Relaxed surfaces of Cu2HgGeS4 (Pmn21)

Miller indices refer to the conventional cell with roughly a = 7.7 Å, b = 6.5 Å, c = 6.3 Å. A slab's termination, or an adsorbate's site, needn't be the most stable one. Unless it was free, the lattice is the bulk crystal's, which may come from another functional.

A (112) slab (32 Cu, 16 Ge, 16 Hg and 64 S atoms), relaxed in r2SCAN+rVV10 with the first 52 atoms held:
128
Lattice="11.8635 0 0 2.7755 19.9214 0 0 0 24.7687" pbc="T T F"
Ge 10.273 6.053 10.433
Ge 11.661 16.013 10.433
S 6.012 7.084 10.481
S 7.4 17.044 10.481
Ge 3.823 6.742 10.819
Ge 5.211 16.703 10.819
S 11.267 7.985 10.985
S 12.655 17.945 10.985
Cu 9.738 9.694 11.059
Cu 11.125 19.655 11.059
S 4.015 1.157 11.285
S 5.403 11.117 11.285
Cu 1.848 0.492 11.483
S 9.657 1.543 11.501
Cu 3.236 10.453 11.483
S 11.044 11.504 11.501
Hg 7.844 3.344 11.654
S 3.731 4.685 11.704
Hg 9.232 13.305 11.654
S 5.119 14.645 11.704
Hg 1.235 4.246 12.159
S 8.986 5.585 12.208
S 2.92 8.293 12.176
Hg 2.623 14.207 12.159
S 10.374 15.546 12.208
S 4.307 18.254 12.176
Cu 7.265 7.094 12.384
Cu 8.653 17.054 12.384
S 8.194 9.168 12.666
S 9.582 19.128 12.666
Cu 12.627 7.852 12.809
Cu 14.014 17.813 12.809
Ge 5.316 0.84 13.09
S 1.056 1.871 13.138
Ge 6.704 10.8 13.09
S 2.444 11.831 13.138
Ge 10.73 1.529 13.476
Ge 12.117 11.49 13.476
S 6.31 2.772 13.642
S 7.698 12.732 13.642
Cu 4.781 4.482 13.716
Cu 6.169 14.442 13.716
S 12.31 5.904 13.942
S 13.698 15.865 13.942
Cu 10.143 5.24 14.14
Cu 11.531 15.2 14.14
S 6.088 6.291 14.159
S 7.476 16.252 14.159
Hg 4.275 8.092 14.311
Hg 5.663 18.053 14.311
S 12.026 9.432 14.361
S 13.414 19.393 14.361
S 6.211 19.772 7.105
Ge 1.78 1.604 7.322
S 4.664 9.518 7.38
S 9.773 2.37 7.461
S 11.034 12.515 7.676
Ge 8.902 12.17 7.82
Cu 5.08 18.145 7.838
S 3.152 3.246 8.117
S 4.547 13.176 8.092
Ge 3.724 11.2 8.231
S 9.174 6.15 8.49
S 10.581 16.131 8.484
Ge 8.019 2.124 8.574
Cu 8.924 8.249 8.659
Cu 10.421 18.231 8.682
S 2.785 6.679 8.834
Cu 3.113 14.583 8.935
S 3.993 16.658 8.897
Cu 1.745 4.686 8.994
S 7.058 0.247 9.208
S 8.606 10.251 9.182
Cu 7.174 5.598 9.332
Cu 8.58 15.576 9.32
S 6.494 3.53 9.427
Hg 1.314 8.556 9.396
Hg 6.234 9.423 9.4
Hg 14.403 18.829 9.434
Hg 7.134 19.413 9.362
S 0.788 1.075 9.494
S 7.878 13.515 9.486
Cu 10.604 2.247 9.553
S 1.986 10.962 9.565
Cu 11.957 12.398 9.663
S 11.702 4.346 10.05
S 13.114 14.319 10.049
Cu 4.192 3.099 10.091
Cu 5.723 13.088 10.104
S 4.044 0.379 14.876
S 9.843 3.102 14.855
S 5.425 10.336 14.867
S 11.372 13.027 14.891
Hg 9.48 9.449 15.006
Hg 10.828 19.101 15.136
Cu 2.115 1.622 15.169
S 3.052 3.839 15.247
Cu 3.49 11.572 15.163
S 4.4 13.846 15.262
Cu 7.662 2.719 15.527
S 9.277 6.846 15.533
Cu 9.207 12.692 15.48
S 10.807 16.643 15.734
Ge 1.704 5.635 15.805
Ge 3.049 15.66 15.832
Cu 1.732 9.273 15.888
Cu 3.161 19.319 15.892
Ge 8.658 16.42 16.145
Ge 7.16 6.507 16.185
S 2.866 7.406 16.363
S 4.249 17.421 16.358
Cu 6.946 9.797 16.471
Cu 8.287 19.656 16.486
Hg 11.599 2.687 16.606
Hg 4.994 4.056 16.569
Hg 6.368 14.048 16.552
S 7.324 0.895 16.739
Cu 10.694 5.982 16.834
S 8.749 10.927 16.801
S 7.246 4.427 17.128
S 2.702 10.778 17.135
S 8.629 14.336 17.088
S 1.276 0.961 17.155
Hg 13.627 12.909 17.197
S 6.308 7.948 17.511
S 13.6 15.25 17.53
S 7.681 17.803 17.481
S 12.414 5.026 17.614

A (023) slab (24 Cu, 12 Ge, 12 Hg and 48 S atoms), relaxed in r2SCAN+rVV10 with the first 32 atoms held:
96
Lattice="7.6683 0 0 0 23.2262 0 0 0 23.6725" pbc="T T F"
S 3.834 19.968 10.596
S 0 20.442 10.714
S 0 2.188 10.828
Cu 1.913 0.935 10.949
Cu 5.755 0.935 10.949
S 2.07 8.501 10.856
S 5.599 8.501 10.856
Ge 0 12.601 10.944
Hg 3.834 12.448 10.975
S 1.765 13.978 11.069
S 5.904 13.978 11.069
Hg 0 17.926 11.187
S 3.834 2.1 11.308
Cu 1.921 6.248 11.267
Cu 5.747 6.248 11.267
Ge 3.834 17.835 11.314
S 3.834 5.62 12.359
S 0 6.094 12.477
S 0 11.067 12.591
S 2.07 17.38 12.619
S 5.599 17.38 12.619
Cu 1.913 9.814 12.712
Cu 5.755 9.814 12.712
Hg 3.834 21.327 12.738
Ge 0 21.48 12.707
S 1.765 22.857 12.832
S 5.904 22.857 12.832
Hg 0 3.579 12.95
Cu 1.921 15.127 13.03
Cu 5.747 15.127 13.03
Ge 3.834 3.487 13.077
S 3.834 10.979 13.071
S 3.834 2.086 7.045
S 0 7.956 6.995
S 0 2.805 7.144
Ge 0 17.656 7.059
Hg 3.834 18.758 7.444
S 1.563 19.402 7.441
S 6.106 19.402 7.441
S 2.778 14.092 7.46
S 4.89 14.092 7.46
S 3.834 7.537 7.731
Cu 1.622 6.784 7.861
Cu 6.047 6.784 7.861
Hg 0 0.581 8.07
Ge 3.834 0.4 8.287
Cu 2.013 12.227 8.276
Cu 5.655 12.227 8.276
S 3.834 11.009 8.816
S 0 11.589 8.933
Hg 3.834 3.62 9.114
Ge 0 3.72 9.131
Cu 1.934 15.317 9.149
Cu 5.734 15.317 9.149
S 0 16.476 9.126
S 2.049 22.672 9.123
S 5.619 22.672 9.123
S 1.773 5.099 9.326
S 5.895 5.099 9.326
Hg 0 8.868 9.295
Ge 3.834 8.852 9.501
S 3.834 16.601 9.499
Cu 1.888 20.322 9.471
Cu 5.78 20.322 9.471
S 3.834 14.545 14.106
S 0 15.01 14.156
S 2.059 3 14.371
S 5.61 3 14.371
S 0 19.873 14.376
S 1.8 8.332 14.496
S 5.868 8.332 14.496
Cu 1.977 18.664 14.536
Cu 5.691 18.664 14.536
Ge 0 6.991 14.552
Hg 0 12.549 14.711
Hg 3.834 6.636 14.769
S 3.834 19.947 14.831
Cu 1.805 0.749 14.94
Cu 5.863 0.749 14.94
Ge 3.834 12.424 14.855
Cu 1.661 10.175 15.543
Cu 6.008 10.175 15.543
S 3.834 0.18 15.845
Hg 0 21.767 15.835
Cu 2.073 4.652 15.908
Cu 5.595 4.652 15.908
Hg 3.834 16.397 15.984
S 0 5.581 16.245
S 2.089 12.141 16.243
S 5.58 12.141 16.243
Ge 0 15.861 16.343
S 0 0.787 16.364
S 1.674 17.433 16.429
S 5.995 17.433 16.429
Ge 3.834 21.39 16.715
S 3.834 5.49 16.934

A (203) slab (24 Cu, 12 Ge, 12 Hg and 48 S atoms), relaxed in r2SCAN+rVV10 with the first 40 atoms held:
96
Lattice="6.5068 0 0 0 26.2227 0 0 0 27.0949" pbc="T T F"
S 2.226 14.34 11.358
S 1.009 20.619 11.547
S 1.892 1.058 11.671
S 1.009 7.775 11.693
Hg 2.244 22.87 11.744
Cu 1.107 3.192 11.774
Ge 2.099 9.732 11.794
Cu 1.107 16.296 11.77
S 4.281 9.466 12.278
S 5.497 15.745 12.467
S 5.497 2.902 12.613
S 4.615 22.407 12.591
Ge 4.407 4.858 12.714
Cu 5.4 11.422 12.69
Hg 4.262 17.996 12.664
Cu 5.4 24.54 12.694
S 2.226 4.593 13.199
S 1.009 10.871 13.387
S 1.892 17.533 13.511
S 1.009 24.25 13.533
Cu 1.107 6.548 13.61
Hg 2.244 13.123 13.584
Cu 1.107 19.667 13.614
Ge 2.099 26.207 13.634
S 4.281 25.941 14.119
S 5.497 5.998 14.307
S 4.615 12.659 14.431
Cu 5.4 1.674 14.53
Hg 4.262 8.249 14.504
Cu 5.4 14.793 14.534
S 5.497 19.377 14.453
Ge 4.407 21.333 14.554
S 2.226 21.068 15.039
S 1.009 1.124 15.227
Hg 2.244 3.375 15.424
S 1.892 7.785 15.351
S 1.009 14.503 15.373
Cu 1.107 9.919 15.454
Ge 2.099 16.459 15.474
Cu 1.107 23.023 15.45
S 4.277 25.406 7.073
Ge 2.098 3.005 7.544
Cu 5.514 0.85 7.693
S 1.172 0.95 7.927
S 2.092 20.58 8.037
S 4.352 2.618 8.45
Cu 1.017 22.346 8.709
S 5.319 22.333 8.798
S 4.456 15.695 8.944
Ge 4.35 24.328 8.95
Cu 5.467 4.19 9.458
S 1.147 3.93 9.585
S 2.121 24.103 9.567
Cu 5.453 17.49 9.654
S 1.154 17.463 9.817
S 2.028 10.716 9.877
Ge 2.093 19.472 9.889
Cu 1.038 26.086 9.871
Hg 2.006 6.075 10.237
Cu 1.095 12.584 10.549
S 4.339 19.255 10.48
S 5.441 25.455 10.624
Hg 4.232 1.507 10.722
S 4.589 5.858 10.67
S 5.391 12.561 10.702
Ge 4.468 14.569 10.788
Cu 5.421 21.249 10.76
Cu 5.337 7.817 11.352
Cu 5.553 17.776 16.023
S 4.194 16.064 16.112
S 5.489 22.387 16.146
S 5.508 9.627 16.228
S 4.598 2.885 16.272
Cu 5.374 5.034 16.355
Ge 4.402 11.583 16.421
Hg 4.101 24.597 16.48
Hg 1.888 19.424 16.661
S 2.29 11.12 17.025
Cu 1.069 12.967 17.081
S 1.003 4.747 17.183
S 0.921 17.367 17.245
S 1.849 24.11 17.238
Cu 1.21 0.02 17.302
Ge 1.939 6.808 17.419
S 4.218 6.619 17.74
S 5.534 12.659 17.984
Cu 5.637 8.381 18.077
Hg 3.195 14.129 18.067
S 5.578 25.953 18.051
Ge 4.421 1.593 18.172
Cu 1.014 3.034 18.657
S 2.335 1.304 18.844
Hg 4.648 4.768 19.135
S 1.023 7.822 19.064
S 5.579 2.721 19.82
Hg 4.118 9.726 19.751

A (212) slab (20 Cu, 10 Ge, 10 Hg and 40 S atoms), relaxed in r2SCAN+rVV10 with the first 32 atoms held:
80
Lattice="9.9199 0 0 -3.9921 13.8932 0 0 0 25.3504" pbc="T T F"
S 4.588 10.263 10.607
S 1.399 3.726 10.748
S 5.763 13.767 10.739
Hg 2.011 1.244 10.879
Cu 3.476 4.635 10.939
S 3.035 6.888 10.92
Cu 6.433 11.58 10.934
Ge 4.939 8.07 10.971
S -0.372 8.339 11.327
S 0.803 11.876 11.445
S 7.995 4.997 11.627
S 6.358 1.175 11.701
Cu 8.436 0.615 12.442
Ge -0.021 4.137 12.441
Cu 1.473 7.559 12.437
Hg 2.979 10.933 12.451
S 4.588 4.168 12.885
S 5.763 7.672 13.017
S -2.594 11.525 13.026
S 3.035 0.793 13.198
Ge 4.939 1.975 13.249
Cu 6.433 5.485 13.212
Hg -1.981 9.043 13.157
Cu -0.516 12.433 13.217
S -0.372 2.244 13.605
S 0.803 5.781 13.724
S 4.003 12.795 13.905
S 2.366 8.973 13.98
Cu 1.473 1.464 14.715
Hg 2.979 4.838 14.729
Cu 4.444 8.413 14.72
Ge 5.907 11.936 14.719
S 1.96 3.196 6.924
S -3.558 13.312 7.095
Hg 5.435 10.761 7.544
Ge 3.547 2.477 8.061
S 8.645 2.388 8.198
S -0.347 5.824 8.242
Cu -1.85 12.994 8.413
S 2.996 13.096 8.408
S 1.386 9.814 8.485
Ge 8.96 0.212 8.628
Cu 0.521 3.787 8.595
Hg 1.39 7.322 8.858
Cu 3.229 10.981 8.993
S 3.703 0.467 9.05
Cu 5.484 5.662 9.084
S 6.374 7.57 9.326
S -1.978 10.972 9.309
S 4.859 3.674 9.362
Cu -1.554 6.596 9.977
Ge -0.047 10.238 10.143
Cu 1.651 13.545 10.149
Hg 7.42 2.959 10.219
S 0.541 12.007 15.237
S 5.714 1.562 15.305
S 7.32 5.478 15.327
Hg 7.815 3.029 15.404
S -0.942 8.572 15.432
Ge 0.924 9.857 15.519
Cu -0.482 6.319 15.59
Cu 2.466 13.222 15.643
S 5.486 10.064 15.905
S -3.046 13.483 15.977
S 4.073 6.676 16.1
S 2.383 2.83 16.272
Cu 4.599 2.913 16.687
Cu 7.25 9.005 16.846
Cu 9.165 0.502 17.005
Ge 5.949 5.875 17.2
Cu 2.218 7.2 17.171
Ge 0.689 3.851 17.261
Hg 3.508 11.082 17.351
S 1.726 9.345 17.549
S 0.472 5.96 17.647
S 3.327 13.43 17.723
S 8.935 2.572 17.771
Hg -1.57 11.063 18.138
S 5.45 4.095 18.305
S 6.753 7.506 18.36

A (212) slab (20 Cu, 10 Ge, 10 Hg and 40 S atoms), relaxed in r2SCAN+rVV10 with the first 32 atoms held:
80
Lattice="9.9199 0 0 -3.9921 13.8932 0 0 0 25.3504" pbc="T T F"
S 4.588 10.263 10.607
S 1.399 3.726 10.748
S 5.763 13.767 10.739
Hg 2.011 1.244 10.879
Cu 3.476 4.635 10.939
S 3.035 6.888 10.92
Cu 6.433 11.58 10.934
Ge 4.939 8.07 10.971
S -0.372 8.339 11.327
S 0.803 11.876 11.445
S 7.995 4.997 11.627
S 6.358 1.175 11.701
Cu 8.436 0.615 12.442
Ge -0.021 4.137 12.441
Cu 1.473 7.559 12.437
Hg 2.979 10.933 12.451
S 4.588 4.168 12.885
S 5.763 7.672 13.017
S -2.594 11.525 13.026
S 3.035 0.793 13.198
Ge 4.939 1.975 13.249
Cu 6.433 5.485 13.212
Hg -1.981 9.043 13.157
Cu -0.516 12.433 13.217
S -0.372 2.244 13.605
S 0.803 5.781 13.724
S 4.003 12.795 13.905
S 2.366 8.973 13.98
Cu 1.473 1.464 14.715
Hg 2.979 4.838 14.729
Cu 4.444 8.413 14.72
Ge 5.907 11.936 14.719
S 1.967 3.194 6.916
S -3.56 13.33 7.088
Hg 5.367 10.724 7.42
Ge 3.536 2.462 8.069
S 8.641 2.382 8.2
S -0.34 5.803 8.27
Cu -1.869 12.966 8.417
S 2.99 13.098 8.422
S 1.386 9.83 8.482
Ge 8.959 0.203 8.623
Cu 0.531 3.765 8.595
Hg 1.361 7.359 8.825
S 3.688 0.447 9.047
Cu 3.241 10.976 8.987
Cu 5.46 5.651 9.096
S 6.373 7.55 9.335
S -1.989 10.946 9.309
S 4.852 3.657 9.367
Cu -1.538 6.61 9.994
Ge -0.057 10.246 10.142
Hg 7.417 2.962 10.214
Cu 1.632 13.56 10.151
S 0.537 12.001 15.234
S 5.709 1.56 15.308
S 7.319 5.47 15.328
Hg 7.816 3.018 15.405
S -0.942 8.562 15.43
Ge 0.921 9.849 15.518
Cu -0.48 6.309 15.592
Cu 2.456 13.216 15.639
S 5.484 10.063 15.905
S -3.052 13.485 15.977
S 4.067 6.677 16.101
S 2.38 2.829 16.273
Cu 4.595 2.912 16.694
Cu 7.249 9.003 16.841
Cu 9.153 0.495 17.01
Ge 5.946 5.876 17.194
Cu 2.211 7.199 17.176
Ge 0.687 3.848 17.268
Hg 3.507 11.074 17.348
S 1.717 9.344 17.551
S 0.469 5.957 17.656
S 3.314 13.423 17.72
S 8.935 2.569 17.775
Hg -1.558 11.089 18.073
S 5.452 4.095 18.305
S 6.743 7.51 18.357

A (203) slab (24 Cu, 12 Ge, 12 Hg and 48 S atoms), relaxed in r2SCAN+rVV10 with the first 47 atoms held:
96
Lattice="6.5068 0 0 0 26.2227 0 0 0 27.7446" pbc="T T F"
S 5.497 25.493 11.473
S 4.615 5.932 11.597
S 5.497 12.649 11.62
Hg 4.262 1.521 11.671
Cu 5.4 8.065 11.701
Ge 4.407 14.606 11.72
Cu 5.4 21.169 11.697
S 2.226 14.34 12.205
S 1.009 20.619 12.394
S 1.892 1.058 12.518
S 1.009 7.775 12.54
Cu 1.107 3.192 12.621
Ge 2.099 9.732 12.641
Cu 1.107 16.296 12.617
Hg 2.244 22.87 12.591
S 4.281 9.466 13.125
S 5.497 15.745 13.314
S 4.615 22.407 13.438
S 5.497 2.902 13.46
Cu 5.4 11.422 13.537
Hg 4.262 17.996 13.511
Cu 5.4 24.54 13.541
Ge 4.407 4.858 13.561
S 2.226 4.593 14.046
S 1.009 10.871 14.234
Hg 2.244 13.123 14.431
S 1.892 17.533 14.358
S 1.009 24.25 14.38
Cu 1.107 6.548 14.457
Cu 1.107 19.667 14.461
Ge 2.099 26.207 14.481
S 4.281 25.941 14.966
S 5.497 5.998 15.154
S 4.615 12.659 15.278
S 5.497 19.377 15.3
Cu 5.4 1.674 15.377
Hg 4.262 8.249 15.351
Cu 5.4 14.793 15.381
Ge 4.407 21.333 15.401
S 2.226 21.068 15.886
S 1.009 1.124 16.074
S 1.892 7.785 16.198
S 1.009 14.503 16.22
Hg 2.244 3.375 16.271
Cu 1.107 9.919 16.301
Ge 2.099 16.459 16.321
Cu 1.107 23.023 16.297
S 4.727 25.065 7.784
Hg 5.312 19.136 7.886
Hg 2.625 26.132 7.956
Cu 5.176 0.941 8.469
Ge 1.992 3.312 8.469
S 1.998 20.533 8.749
S 0.868 1.19 8.811
S 4.143 2.686 9.335
Cu 1.109 22.433 9.537
S 4.719 15.435 9.581
Hg 5.439 9.669 9.727
Hg 2.628 16.505 9.688
S 5.418 22.209 9.669
Ge 4.506 24.166 9.919
Cu 5.214 17.625 10.04
Cu 5.337 4.239 10.314
S 2.246 24.144 10.341
S 1.024 4.051 10.472
S 2.037 10.687 10.688
S 0.864 17.636 10.727
Ge 2.065 19.651 10.689
Cu 1.072 26.116 10.743
Hg 2.12 6.119 11.125
S 4.221 19.205 11.291
Cu 1.172 12.584 11.371
S 4.226 16.055 16.878
Cu 5.664 17.722 16.852
S 4.615 2.971 17.034
S 5.488 22.445 16.977
S 5.458 9.648 17.086
Cu 5.361 5.105 17.309
Ge 4.327 11.654 17.34
Hg 4.135 24.576 17.44
S 2.211 11.195 17.845
Cu 0.79 12.88 17.79
S 1.085 17.625 17.844
S 1.043 4.788 17.997
S 1.777 24.237 18.014
Cu 1.139 0.112 18.199
Ge 2.164 6.796 18.264
Cu 5.719 8.081 18.676
S 4.289 6.394 18.799
S 5.388 12.79 18.835
S 5.478 26.106 18.924
Ge 4.412 1.849 19.044
Cu 0.805 3.153 19.54
S 2.254 1.487 19.571
S 1.095 7.93 19.755
S 5.396 3.072 20.547
